Relaxed surfaces of Ta4Hf2Sb7Rh5Ir2 (C2)

Miller indices refer to the conventional cell with roughly a = 13.8 Å, b = 6.2 Å, c = 9.8 Å, beta = 98.1°. A slab's termination, or an adsorbate's site, needn't be the most stable one. Unless it was free, the lattice is the bulk crystal's, which may come from another functional.

A (001) slab (4 Hf, 4 Ir, 10 Rh, 14 Sb and 8 Ta atoms), relaxed in r2SCAN with the first 20 atoms held:
40
Lattice="6.2187 0 0 -3.1093 6.9006 0 0 0 33.574" pbc="T T F"
Rh -1.517 6.207 12.331
Sb -0.025 4.129 12.985
Hf 3.087 4.165 13.015
Ir 4.662 2.038 13.795
Ta 3.111 0.026 14.434
Sb 3.132 6.837 14.53
Rh 1.405 4.825 14.993
Ta 0.024 2.766 15.801
Sb 3.125 2.96 15.868
Rh 1.692 0.842 16.413
Sb -0.042 5.513 17.161
Rh -1.417 3.283 17.91
Sb 0.016 1.165 18.455
Ta 3.134 1.358 18.522
Rh 1.405 6.2 19.33
Sb 3.132 4.188 19.793
Ta 0.002 4.099 19.889
Ir 1.552 2.087 20.528
Sb -0.025 6.897 21.338
Hf 3.087 6.861 21.308
Sb 2.81 0.151 7.627
Rh -1.463 4.733 8.356
Sb 0.087 2.587 8.685
Ta 3.141 2.689 8.935
Rh 4.535 0.725 9.684
Sb 3.095 5.589 10.145
Ta -0.014 5.471 10.199
Ir 1.569 3.461 10.873
Hf -0.013 1.364 11.635
Sb 3.086 1.371 11.706
Rh -1.532 4.817 22
Sb -0.032 2.778 22.631
Hf 3.074 2.762 22.725
Ir 4.699 0.664 23.422
Ta -0.041 5.597 24.078
Sb 3.082 5.409 24.232
Rh 1.376 3.428 24.666
Ta 0.055 1.376 25.292
Sb 3.324 1.611 25.716
Rh -1.438 6.452 25.914

A (001) slab (8 Hf, 8 Ir, 20 Rh, 28 Sb and 16 Ta atoms), relaxed in r2SCAN:
80
Lattice="6.2187 0 0 0 13.8013 0 0 0 34.3227" pbc="T T F"
Sb 2.775 0.184 7.656
Rh 4.788 4.614 8.358
Rh 1.666 11.638 8.396
Sb 3.216 9.461 8.625
Sb 0.175 2.53 8.693
Ta 3.222 2.724 8.981
Ta 0.002 9.645 8.972
Rh 1.352 7.617 9.633
Rh 4.552 0.728 9.7
Sb 3.082 5.625 10.068
Ta 6.182 5.444 10.228
Ta 3.105 12.372 10.22
Sb 6.209 12.497 10.163
Ir 1.592 3.473 10.888
Ir 4.689 10.364 10.877
Hf 0.001 1.375 11.65
Hf 3.068 8.267 11.584
Sb 3.094 1.369 11.723
Sb 6.18 8.26 11.677
Rh 4.688 6.213 12.31
Rh 1.59 13.111 12.335
Sb 6.198 4.144 12.987
Hf 3.098 4.179 13.011
Sb 3.087 11.027 12.988
Hf 6.205 11.064 13.021
Ir 4.676 2.044 13.805
Ir 1.549 8.934 13.778
Ta 3.124 0.024 14.445
Ta 0.002 6.928 14.427
Sb 3.134 6.848 14.511
Sb 0.029 13.738 14.534
Rh 1.412 4.831 14.994
Rh 4.521 11.723 14.998
Ta 0.037 2.768 15.803
Ta 3.133 9.665 15.797
Sb 3.132 2.965 15.869
Sb 0.023 9.857 15.867
Rh 1.702 0.841 16.414
Rh 4.803 7.746 16.409
Sb 6.181 5.518 17.157
Sb 3.072 12.408 17.165
Rh 4.811 3.283 17.909
Rh 1.694 10.18 17.914
Sb 0.022 1.159 18.454
Ta 3.146 1.356 18.519
Sb 3.132 8.069 18.455
Ta 0.024 8.261 18.525
Rh 1.412 6.203 19.325
Rh 4.521 13.095 19.329
Sb 3.139 4.188 19.789
Sb 0.025 11.078 19.812
Ta 0.015 4.1 19.878
Ta 3.111 10.998 19.896
Ir 1.566 2.081 20.517
Ir 4.658 8.992 20.544
Hf 3.095 6.862 21.301
Sb 6.196 6.899 21.335
Hf 6.208 13.747 21.311
Sb 3.088 13.782 21.336
Rh 4.699 4.815 21.988
Rh 1.579 11.713 22.013
Sb 6.203 2.756 22.599
Sb 3.071 9.666 22.646
Hf 3.11 2.75 22.673
Hf 6.177 9.659 22.739
Ir 4.701 0.651 23.435
Ir 1.58 7.562 23.446
Ta 6.214 5.554 24.103
Ta 3.073 12.482 24.095
Sb 3.1 5.429 24.16
Sb 6.192 12.301 24.255
Rh 1.443 3.396 24.623
Rh 4.461 10.309 24.69
Ta 0.113 1.401 25.342
Ta 3.112 8.281 25.35
Sb 3.285 1.595 25.63
Sb 0.107 8.465 25.697
Rh 4.776 6.288 25.926
Rh 1.679 13.312 25.965
Sb 5.885 3.941 26.667

A (102) slab (10 Hf, 10 Ir, 25 Rh, 35 Sb and 20 Ta atoms), relaxed in r2SCAN:
100
Lattice="6.2187 0 0 0 30.5581 0 0 0 24.022" pbc="T T F"
Sb 0.054 10.88 7.369
Sb 0.072 15.285 7.408
Sb 0.121 19.662 7.392
Sb 0.146 23.852 7.356
Sb 0.279 2.446 7.521
Sb 0.195 6.552 7.533
Hf 3.085 10.86 7.692
Hf 3.1 15.245 7.689
Ir 4.543 17.55 7.716
Ta 3.067 19.656 7.728
Rh 4.868 0.282 7.772
Rh 4.639 13.083 7.792
Rh 4.542 21.779 7.768
Ta 3.139 23.917 7.757
Rh 4.761 25.949 7.794
Sb 5.858 28.373 7.752
Ta 3.275 2.374 7.861
Ta 3.162 6.568 7.881
Ir 4.63 8.66 7.863
Rh 4.625 4.452 8.012
Rh 1.392 10.937 9.707
Hf 6.159 17.454 9.741
Sb 3.065 26.306 9.738
Sb 3.1 30.396 9.656
Ta 0.02 0.093 9.771
Rh 1.747 2.067 9.847
Ta 6.2 8.755 9.831
Ta 6.17 13.103 9.769
Ir 1.559 15.211 9.844
Sb 3.026 17.436 9.821
Rh 1.633 19.651 9.843
Hf 6.206 21.778 9.788
Ir 1.591 24.029 9.777
Ta 6.186 26.134 9.775
Rh 1.697 6.753 9.891
Sb 3.076 12.956 9.92
Sb 3.101 21.811 9.894
Rh 1.351 28.359 9.876
Sb 2.974 4.433 9.962
Sb 3.095 8.947 10.041
Ir 4.655 0.066 11.93
Sb 0.023 2.312 11.923
Sb 6.21 6.44 11.925
Rh 4.518 17.474 11.884
Ta 3.133 2.18 11.982
Sb 6.178 10.918 12.011
Rh 4.762 13.237 11.964
Ta 3.12 15.231 11.964
Ta 3.133 19.656 12.04
Hf 3.075 24.03 12.044
Sb 6.179 24.004 11.981
Rh 4.668 26.197 12.011
Hf 3.075 28.364 11.978
Sb 6.179 28.39 12.041
Rh 4.518 4.362 12.138
Ta 3.12 6.605 12.058
Rh 4.762 8.599 12.058
Sb 6.21 15.396 12.097
Sb 0.023 19.524 12.099
Ir 4.655 21.77 12.092
Sb 3.095 12.889 13.981
Sb 3.101 0.025 14.128
Sb 3.076 8.88 14.102
Rh 1.697 15.083 14.131
Sb 2.974 17.403 14.06
Rh 1.351 24.035 14.146
Hf 6.206 0.058 14.234
Rh 1.633 2.185 14.179
Sb 3.026 4.4 14.201
Ir 1.559 6.625 14.178
Ta 6.2 13.081 14.191
Rh 1.747 19.769 14.175
Ta 6.186 26.26 14.247
Ir 1.591 28.365 14.245
Hf 6.159 4.382 14.281
Ta 6.17 8.733 14.253
Rh 1.392 10.899 14.315
Ta 0.02 21.743 14.251
Sb 3.065 26.088 14.284
Sb 3.1 21.998 14.366
Rh 4.625 17.385 16.01
Ta 3.162 15.268 16.141
Rh 4.639 8.753 16.23
Ir 4.63 13.176 16.159
Ta 3.275 19.462 16.161
Rh 4.761 26.445 16.228
Rh 4.542 0.057 16.254
Ta 3.067 2.18 16.294
Ir 4.543 4.286 16.306
Hf 3.1 6.591 16.333
Hf 3.085 10.976 16.33
Rh 4.868 21.555 16.25
Sb 5.858 24.022 16.27
Ta 3.139 28.477 16.265
Sb 0.195 15.284 16.489
Sb 0.279 19.39 16.501
Sb 0.121 2.174 16.63
Sb 0.072 6.552 16.614
Sb 0.054 10.957 16.653
Sb 0.146 28.542 16.666

A (20-1) slab (8 Hf, 8 Ir, 20 Rh, 28 Sb and 16 Ta atoms), relaxed in r2SCAN:
80
Lattice="6.2187 0 0 0 22.2469 0 0 0 26.9872" pbc="T T F"
Sb 3.405 22.073 7.69
Rh 4.474 2.203 8.149
Sb 5.971 15.615 8.145
Sb 3.001 4.469 8.177
Rh 1.339 13.458 8.182
Hf 6.16 4.37 8.496
Hf 2.958 15.469 8.564
Sb 3.056 8.682 8.929
Ir 4.756 6.526 9.012
Ir 1.568 17.652 8.992
Sb 6.165 19.838 8.998
Ta 0.096 8.574 9.297
Ta 3.117 19.741 9.291
Rh 4.843 10.641 9.767
Rh 1.678 21.776 9.838
Sb 3.184 12.727 9.916
Sb 0.057 1.644 9.954
Ta 3.109 1.714 10.072
Ta 0.026 12.872 10.099
Rh 1.566 3.881 10.497
Rh 4.658 15.001 10.534
Ta 3.136 6.03 10.886
Ta 0.009 17.145 10.902
Sb 0.06 6.095 11.127
Sb 3.143 17.233 11.116
Rh 1.69 8.171 11.198
Rh 4.802 19.284 11.212
Ta 3.161 10.243 11.712
Ta 0.019 21.373 11.774
Sb 0.034 10.116 11.898
Sb 3.137 21.23 11.941
Ir 4.672 1.232 12.134
Ir 1.566 12.349 12.131
Sb 3.084 3.397 12.625
Hf 6.199 3.423 12.61
Hf 3.088 14.544 12.62
Sb 6.198 14.529 12.644
Rh 4.526 5.47 13.027
Rh 1.423 16.592 13.057
Sb 3.097 7.706 13.486
Sb 6.207 18.824 13.502
Rh 4.532 9.939 13.93
Rh 1.417 21.06 13.96
Sb 3.089 12.002 14.344
Hf 3.09 0.861 14.378
Sb 6.193 0.887 14.362
Hf 6.197 11.986 14.367
Ir 1.562 3.052 14.853
Ir 4.675 14.182 14.856
Sb 0.028 5.301 15.046
Sb 3.144 16.414 15.09
Ta 3.129 5.158 15.213
Ta 0.052 16.287 15.275
Rh 1.693 7.246 15.775
Rh 4.799 18.36 15.789
Sb 0.033 9.298 15.871
Sb 3.17 20.436 15.86
Ta 3.118 9.385 16.085
Ta 0.027 20.501 16.101
Rh 4.676 0.403 16.49
Rh 1.549 11.529 16.454
Ta 0 2.569 16.915
Ta 3.135 13.659 16.888
Sb 3.166 2.639 17.034
Rh 4.787 4.754 17.15
Sb 0.074 13.803 17.071
Rh 1.734 15.89 17.22
Ta 0.008 6.79 17.696
Ta 3.205 17.956 17.69
Sb 3.056 6.692 17.99
Ir 4.678 8.879 17.995
Ir 1.647 20.005 17.975
Sb 6.166 17.849 18.058
Hf 6.067 11.062 18.423
Hf 3.05 22.16 18.491
Rh 1.364 2.081 18.838
Sb 2.861 10.915 18.842
Rh 4.448 13.073 18.805
Sb 6.11 22.062 18.811
Sb 0.296 4.457 19.297

A (421) slab (10 Hf, 10 Ir, 25 Rh, 35 Sb and 20 Ta atoms), relaxed in r2SCAN with the first 20 atoms held:
100
Lattice="13.1039 0 0 -1.4229 14.4471 0 0 0 24.0869" pbc="T T F"
Rh 3.534 5.601 11.892
Sb 1.547 13.536 11.88
Sb 10.156 1.007 11.994
Ta 7.271 2.065 11.999
Sb 4.355 3.035 11.998
Ir 9.382 3.615 12.017
Sb 11.666 5.085 12.026
Ta 8.739 6.192 12.03
Rh 10.965 7.549 11.953
Hf 2.893 8.199 12.028
Sb -0.115 9.321 12.039
Ir 5.187 9.731 12.035
Sb 7.433 11.282 12.048
Rh -0.534 11.962 12.042
Hf 4.404 12.345 11.996
Ta 1.46 4.063 12.059
Rh 6.583 13.924 12.054
Ta 11.683 14.413 12.059
Rh 2.066 1.571 12.207
Sb 5.767 7.058 12.197
Sb 10.369 0.798 7.381
Sb 0.088 9.292 7.376
Sb 7.392 11.269 7.383
Sb 1.576 13.242 7.394
Sb 4.505 2.939 7.502
Sb 11.765 5.105 7.552
Hf 2.88 8.212 7.648
Rh 9.442 3.292 7.694
Hf 1.485 3.928 7.694
Sb 5.761 7.241 7.73
Ta 4.353 12.331 7.729
Ir 6.451 13.887 7.75
Rh 2.127 1.366 7.848
Ta 7.315 1.976 7.801
Ir 3.632 5.57 7.823
Rh 11.013 7.825 7.808
Rh 5.072 9.855 7.804
Ta 10.225 10.306 7.81
Rh -0.79 11.839 7.849
Ta -1.345 14.353 7.831
Hf 10.898 3.008 9.732
Sb 8.074 4.277 9.702
Rh 8.671 10.755 9.701
Rh 6.026 2.636 9.844
Ta 5.095 5.098 9.831
Sb 2.113 6.161 9.825
Ta 12.342 7.2 9.768
Ir 1.388 8.755 9.813
Ta 6.564 9.263 9.832
Ta 0.728 11.331 9.814
Rh 2.968 12.69 9.766
Hf 7.985 13.362 9.763
Sb 6.376 0.011 9.871
Ir 11.753 0.4 9.86
Sb 0.83 2.007 9.926
Rh 0.05 4.583 9.898
Sb 9.426 8.201 9.875
Sb 3.628 10.224 9.869
Rh 7.175 6.741 9.98
Sb 10.878 12.197 10.03
Sb 9.56 8.401 14.006
Rh 11.518 0.444 14.136
Sb 2.283 6.167 14.128
Rh 5.845 2.429 14.161
Sb 7.813 4.197 14.204
Ir 0.132 4.569 14.241
Rh 7.492 6.836 14.205
Hf -0.693 7.19 14.245
Rh 1.525 8.768 14.246
Sb 3.652 10.319 14.192
Ta 0.732 11.341 14.233
Sb 10.939 12.355 14.172
Ir 2.886 12.891 14.186
Sb 5.077 14.414 14.171
Ta 3.603 1.059 14.277
Hf 10.864 3.112 14.292
Ta 6.588 9.294 14.282
Ta 8.011 13.352 14.268
Sb 0.622 1.891 14.376
Rh 8.696 10.85 14.364
Rh 3.599 5.748 16.219
Rh -0.663 11.622 16.22
Ir 6.525 13.872 16.238
Rh 2.357 1.671 16.294
Hf 7.215 2.077 16.339
Rh 9.386 3.783 16.274
Ta 1.594 4.178 16.27
Ta 8.769 6.286 16.258
Ir 10.855 7.77 16.255
Ta 2.96 8.175 16.259
Rh 5.076 9.724 16.257
Ta 10.24 10.25 16.264
Sb 10.076 1.073 16.4
Hf 4.349 12.344 16.387
Sb 1.488 13.386 16.505
Sb 4.512 3.192 16.584
Sb 11.817 5.141 16.632
Sb 5.993 7.151 16.579
Sb 0.171 9.124 16.667
Sb 7.401 11.258 16.661

A (22-3) slab (10 Hf, 10 Ir, 25 Rh, 35 Sb and 20 Ta atoms), relaxed in r2SCAN with the first 20 atoms held:
100
Lattice="7.5688 0 0 -2.6262 25.0037 0 0 0 24.1155" pbc="T T F"
Rh -0.034 18.768 11.882
Ta 0.011 0.061 12.04
Rh 5.088 0.757 12.007
Sb -0.234 5.272 12.05
Sb 5.009 8.971 12.011
Hf -0.026 10.732 12.047
Ir 4.957 11.691 11.986
Sb 2.392 12.626 11.965
Sb -0.066 16.076 12.02
Hf -0.123 21.442 12.021
Sb 2.68 1.942 12.071
Rh 2.286 4.575 12.058
Ta 2.447 7.138 12.061
Ir -0.024 8.004 12.11
Ta 4.972 14.346 12.058
Ta 2.411 17.882 12.075
Rh 4.921 22.373 12.076
Sb 2.414 23.2 12.052
Rh 2.532 15.283 12.234
Sb 4.991 19.601 12.165
Sb -0.066 5.327 7.408
Sb 2.403 12.357 7.418
Sb 4.803 19.452 7.392
Sb 4.954 8.935 7.458
Sb -0.245 15.967 7.502
Sb 2.234 23.116 7.473
Sb 2.499 1.842 7.644
Hf 2.544 7.146 7.697
Hf 2.402 17.684 7.725
Rh 5.007 22.116 7.749
Ta 5.02 3.623 7.793
Ir 0.03 8.144 7.783
Ta -0.001 10.731 7.798
Rh 5.079 11.682 7.83
Ta 4.89 14.32 7.82
Rh 2.5 15.07 7.831
Rh -0.137 18.761 7.803
Ta -0.186 21.379 7.84
Rh 4.927 0.926 7.867
Ir 2.606 4.498 7.887
Rh 6.327 4.481 9.69
Ta 3.78 0.023 9.841
Ta 1.216 3.632 9.846
Hf 6.3 7.155 9.778
Ta 3.796 10.774 9.791
Rh 1.266 11.461 9.816
Ta -1.377 17.854 9.806
Sb 1.205 19.636 9.819
Hf 3.735 21.405 9.787
Ir 1.06 22.348 9.827
Sb -1.477 23.387 9.781
Sb 6.332 1.817 9.902
Rh 3.732 8.066 9.901
Sb 1.285 8.911 9.911
Sb -1.135 12.644 9.855
Rh -1.553 15.246 9.869
Sb 3.535 15.996 9.939
Ir 3.695 18.675 9.904
Rh 1.343 1.018 9.98
Sb 3.834 5.344 10.05
Sb 6.223 1.909 14.102
Rh 3.816 8.076 14.145
Ir 1.181 0.953 14.177
Sb 3.709 5.403 14.199
Sb -1.305 12.578 14.177
Rh -1.272 15.1 14.221
Rh 3.456 18.856 14.242
Sb 0.98 19.582 14.158
Sb -1.383 23.26 14.213
Hf 3.777 0.039 14.298
Ta 1.21 3.615 14.275
Ta 6.258 7.157 14.298
Sb 1.293 8.901 14.312
Hf 3.709 10.787 14.26
Rh 1.149 11.661 14.262
Ta 1.256 14.381 14.304
Sb 3.923 16.255 14.257
Ta 3.633 21.443 14.286
Ir 1.123 22.27 14.289
Rh 6.273 4.538 14.358
Ta 4.928 3.576 16.233
Hf 7.496 0.022 16.327
Rh 5.033 1.009 16.3
Rh 2.442 4.323 16.255
Rh -0.186 8.113 16.278
Ta -0.08 10.792 16.288
Ir 5.09 11.681 16.299
Ir 2.46 15.33 16.27
Ta 2.342 17.954 16.305
Rh -0.075 18.887 16.321
Ta -0.145 21.384 16.328
Rh 4.948 22.291 16.25
Hf 5.021 14.375 16.409
Sb 4.957 8.995 16.496
Sb -0.216 5.287 16.636
Sb 2.375 12.512 16.618
Sb 4.789 19.559 16.611
Sb 2.365 1.691 16.698
Sb -0.135 16.131 16.659
Sb 2.3 23.152 16.655

A (100) slab (8 Hf, 8 Ir, 20 Rh, 28 Sb and 16 Ta atoms), relaxed in r2SCAN:
80
Lattice="9.7606 0 0 0 12.4374 0 0 0 28.661" pbc="T T F"
Sb 0.304 2.822 7.608
Rh 4.511 4.734 7.722
Sb 2.644 6.493 8.321
Sb 2.805 12.405 8.421
Rh 7.891 1.67 8.588
Rh 7.735 7.915 8.635
Ta 2.894 3.161 8.67
Ta 2.942 9.369 8.734
Sb 5.869 3.117 9.289
Sb 5.759 9.457 9.28
Hf 5.764 0.01 9.423
Hf 5.77 6.265 9.449
Rh 1.107 4.58 9.661
Rh 1.062 10.672 9.681
Sb 8.843 6.172 10.199
Sb 8.847 12.337 10.193
Ta 8.822 3.065 10.385
Ta 8.737 9.247 10.428
Ir 3.846 1.571 10.466
Ir 3.809 7.819 10.5
Ir 6.9 4.659 11.361
Ta 1.95 6.21 11.448
Ir 6.888 10.904 11.395
Ta 1.932 12.416 11.419
Sb 1.893 3.086 11.683
Sb 1.856 9.303 11.726
Rh 9.677 1.401 12.209
Rh 9.661 7.615 12.247
Sb 4.91 0.023 12.384
Hf 4.915 3.133 12.377
Sb 4.923 6.231 12.387
Hf 4.914 9.362 12.408
Ta 7.821 6.195 13.293
Ta 7.831 12.432 13.293
Sb 7.933 3.083 13.369
Rh 3.041 4.802 13.368
Sb 7.931 9.309 13.387
Rh 3.028 11.032 13.359
Sb 0.981 0.049 14.331
Rh 5.862 1.519 14.331
Sb 0.981 6.232 14.331
Rh 5.862 7.737 14.331
Sb 3.79 3.083 15.292
Rh 8.682 4.802 15.293
Sb 3.793 9.309 15.274
Rh 8.695 11.032 15.302
Ta 3.902 6.195 15.368
Ta 3.892 12.432 15.368
Sb 6.813 0.023 16.277
Hf 6.808 3.133 16.284
Sb 6.8 6.231 16.274
Hf 6.809 9.362 16.253
Rh 2.062 7.615 16.414
Rh 2.046 1.401 16.453
Sb 0.106 9.303 16.935
Sb 0.07 3.086 16.978
Ta 0.013 6.21 17.213
Ta 0.03 12.416 17.242
Ir 4.823 4.659 17.3
Ir 4.835 10.904 17.266
Ir 7.877 1.571 18.195
Ir 7.914 7.819 18.161
Ta 2.986 9.247 18.233
Ta 2.901 3.065 18.276
Sb 2.88 6.172 18.462
Sb 2.876 12.337 18.468
Rh 0.855 4.58 19
Rh 0.901 10.672 18.98
Hf 5.959 0.01 19.238
Hf 5.954 6.265 19.212
Sb 5.854 3.117 19.372
Sb 5.964 9.457 19.381
Ta 8.781 9.369 19.927
Ta 8.829 3.161 19.991
Rh 3.988 7.915 20.027
Rh 3.832 1.67 20.073
Sb 8.919 12.405 20.24
Sb 9.079 6.493 20.34
Rh 7.212 4.734 20.94
Sb 1.659 2.822 21.053

A (11-2) slab (6 Hf, 6 Ir, 15 Rh, 21 Sb and 12 Ta atoms), relaxed in r2SCAN with the first 22 atoms held:
60
Lattice="7.5688 0 0 1.1939 14.4678 0 0 0 26.1877" pbc="T T F"
Sb 1.243 9.808 11.115
Ta 6.231 8.095 11.286
Sb 3.754 6.302 11.505
Ta 1.223 4.598 11.805
Rh 6.352 5.551 11.837
Sb 6.212 2.883 11.974
Ir 1.208 1.963 12.136
Hf 3.794 1.024 12.341
Sb 2.454 13.746 12.572
Ir 4.99 12.805 12.816
Ta 7.461 11.941 12.9
Sb 4.78 10.096 13.171
Rh 7.3 9.407 13.285
Sb 7.694 6.807 13.696
Rh 2.533 5.626 13.812
Ta 5.025 4.942 13.95
Sb 2.485 3.101 14.245
Rh 4.993 2.288 14.394
Hf 7.518 1.359 14.48
Rh 1.231 13.162 14.747
Sb 6.257 14.028 14.902
Ta 3.676 12.316 15.072
Sb 6.254 1.732 7.539
Sb 2.402 12.866 8.014
Ta 3.762 0.265 8.177
Rh 1.321 1.096 8.175
Ir 5.027 12.233 8.53
Sb 4.902 9.402 8.568
Hf 7.527 11.225 8.566
Ir 7.541 8.674 9.141
Sb 7.293 6.039 9.167
Ta 2.431 7.804 9.203
Ta 7.493 3.339 9.432
Rh 2.188 5.259 9.652
Sb 2.708 2.638 9.813
Rh 5.12 1.423 10.023
Ta 0.05 0.553 10.157
Sb 6.279 13.334 10.508
Rh 1.167 12.46 10.626
Hf 3.728 11.56 10.661
Rh 3.761 8.92 10.977
Sb 1.15 10.545 15.267
Ta 6.225 8.804 15.622
Rh 3.714 9.743 15.552
Sb 3.66 7.123 15.662
Ir 6.181 6.157 15.9
Hf 1.213 5.292 16.171
Sb 6.338 3.443 16.413
Ir 1.302 2.559 16.504
Ta 3.686 1.73 16.667
Rh 4.764 13.538 16.965
Sb 2.329 14.385 16.971
Rh 7.461 9.801 17.47
Ta 2.386 9.097 17.567
Sb 4.821 10.821 17.68
Rh 2.495 6.592 17.979
Hf 4.915 5.573 18.107
Sb 7.373 7.266 18.284
Rh 4.833 2.915 18.457
Sb 2.393 3.857 18.667

A (11-1) slab (6 Hf, 6 Ir, 15 Rh, 21 Sb and 12 Ta atoms), relaxed in r2SCAN with the first 23 atoms held:
60
Lattice="7.5688 0 0 3.7486 10.9246 0 0 0 29.5267" pbc="T T F"
Sb 2.68 1.02 11.998
Rh 2.286 3.601 12.514
Sb 7.335 4.287 12.646
Ta 2.447 6.112 13.031
Ir 7.545 6.951 13.252
Sb 5.009 7.918 13.349
Hf 7.543 9.636 13.738
Ir 4.957 10.588 13.87
Sb 6.212 0.583 14.037
Ta 1.223 2.25 14.474
Rh 6.352 3.132 14.834
Sb 3.754 3.952 14.783
Ta 6.231 5.71 15.199
Rh 3.786 6.617 15.187
Sb 8.811 7.376 15.632
Hf 3.698 9.209 15.86
Rh 8.741 10.11 16.101
Sb 2.485 0 16.243
Ta 5.025 1.829 16.605
Rh 2.533 2.519 16.712
Sb 7.694 3.666 17.013
Rh 7.3 6.248 17.528
Sb 4.78 6.933 17.66
Sb 2.496 1.75 7.625
Rh 4.985 0.949 7.759
Sb 7.486 5.225 8.108
Ta 5.005 3.472 8.183
Ir 2.591 4.325 8.418
Hf 2.516 6.966 8.752
Sb 4.909 8.771 8.888
Ir 7.577 7.949 8.985
Ta 7.487 10.521 9.479
Rh 1.34 0.465 9.76
Sb 6.366 1.33 9.916
Ta 1.219 3.092 10.16
Rh 6.325 3.984 10.201
Sb 3.827 4.762 10.699
Hf 6.306 6.593 10.78
Rh 3.723 7.449 11.091
Sb 8.829 8.296 11.245
Ta 3.785 10.083 11.574
Rh 8.831 10.797 11.717
Ta 7.46 8.774 18.078
Ir 4.985 9.578 18.258
Sb 10.046 10.555 18.384
Hf 1.243 1.367 18.808
Ir 6.209 2.288 18.883
Sb 3.679 3.236 18.98
Ta 6.221 4.874 19.506
Rh 3.708 5.765 19.727
Sb 8.722 6.656 19.807
Ta 3.754 8.301 20.194
Rh 8.825 9.271 20.22
Sb 6.185 10.024 20.726
Hf 4.961 0.985 20.818
Rh 2.491 1.945 20.965
Ta 2.364 4.47 21.386
Sb 7.402 2.547 21.478
Rh 7.401 5.212 21.593
Sb 4.728 6.08 22.114

A (10-1) slab (6 Hf, 6 Ir, 15 Rh, 21 Sb and 12 Ta atoms), relaxed in r2SCAN:
60
Lattice="6.2187 0 0 0 15.73 0 0 0 29.3757" pbc="T T F"
Rh 4.321 1.865 7.825
Rh 1.676 14.438 8.375
Sb 2.841 3.946 8.565
Hf 6.057 3.629 8.868
Sb 6.214 0.572 9.08
Ta 3.066 0.58 9.4
Sb 3.346 13.005 9.801
Ta 0.103 13.281 9.955
Ir 4.714 5.492 10.088
Sb 0.026 10.274 10.387
Rh 1.533 2.428 10.522
Sb 3.035 7.487 10.83
Ir 4.728 15.086 11.041
Ta 0.042 7.358 11.056
Ta 3.113 4.295 11.651
Rh 1.505 12.174 11.717
Sb 0.027 4.297 11.887
Sb 3.09 1.194 12.302
Hf 6.201 1.228 12.283
Rh 4.787 8.981 12.363
Rh 1.685 6.162 12.72
Sb 0.041 13.926 12.943
Hf 3.137 13.894 12.889
Sb 3.181 10.863 13.344
Rh 4.523 2.964 13.441
Ta 0.031 10.834 13.415
Ta 3.139 7.845 14.007
Sb 0.012 7.663 14.111
Ir 1.568 0.022 14.211
Sb 3.041 4.839 14.688
Rh 4.747 12.704 14.688
Ir 1.568 9.655 15.165
Sb 0.012 2.014 15.265
Ta 3.139 1.833 15.368
Rh 4.523 6.713 15.935
Sb 3.181 14.544 16.032
Ta 0.031 14.574 15.961
Sb 0.041 11.481 16.433
Hf 3.137 11.513 16.487
Rh 1.685 3.515 16.656
Rh 4.787 0.696 17.013
Hf 6.201 8.45 17.093
Sb 3.09 8.483 17.074
Sb 0.027 5.38 17.489
Ta 3.113 5.383 17.724
Rh 1.505 13.234 17.659
Ta 0.042 2.319 18.32
Ir 4.728 10.321 18.334
Sb 3.035 2.19 18.546
Rh 1.533 7.249 18.853
Sb 0.026 15.134 18.988
Ir 4.714 4.185 19.287
Ta 0.103 12.127 19.42
Sb 3.346 12.402 19.574
Ta 3.066 9.097 19.975
Sb 6.214 9.106 20.296
Hf 6.057 6.049 20.508
Sb 2.841 5.731 20.811
Rh 1.676 10.969 21.001
Rh 4.321 7.812 21.551
